Relaxed point defects in Tc2GeSiAl2 (P4mm)

Each is one defect in a periodic cell, named by the atoms that it adds and removes. Nearby atoms may have rearranged, and its site needn't be the most stable one. Unless it was free, the lattice is the bulk crystal's, which may come from another functional.

One interstitial H atom (Al8Ge4HSi4Tc8), relaxed in r2SCAN with the lattice free:
25
Lattice="0 -6.3906 0 -3.2091 -3.1953 8.1505 -12.8366 -12.7812 16.3009" pbc="T T T"
Tc -1.613 -4.788 3.915
Tc -1.599 -1.592 3.894
Al -3.208 -9.5 5.313
Al -3.208 -6.466 5.313
Al -4.644 -4.788 6.728
Al -4.833 -7.983 6.796
Tc -6.417 -12.748 8.201
Tc -6.417 -9.609 8.201
Ge -4.813 -7.983 9.444
Ge -4.793 -4.788 9.458
Si -6.417 -12.778 10.881
Si -6.417 -9.579 10.881
Tc -8.025 -11.178 12.045
Tc -8.012 -7.983 12.066
Al -9.626 -15.96 13.497
Al -9.626 -12.787 13.497
Al -11.399 -14.374 14.878
Al -11.21 -11.178 14.946
H -9.626 -14.374 15.423
Tc -12.835 -19.168 16.366
Tc -12.835 -15.97 16.366
Ge -11.23 -17.569 17.594
Ge -11.249 -14.374 17.609
Si -12.835 -19.156 19.044
Si -12.835 -15.982 19.044
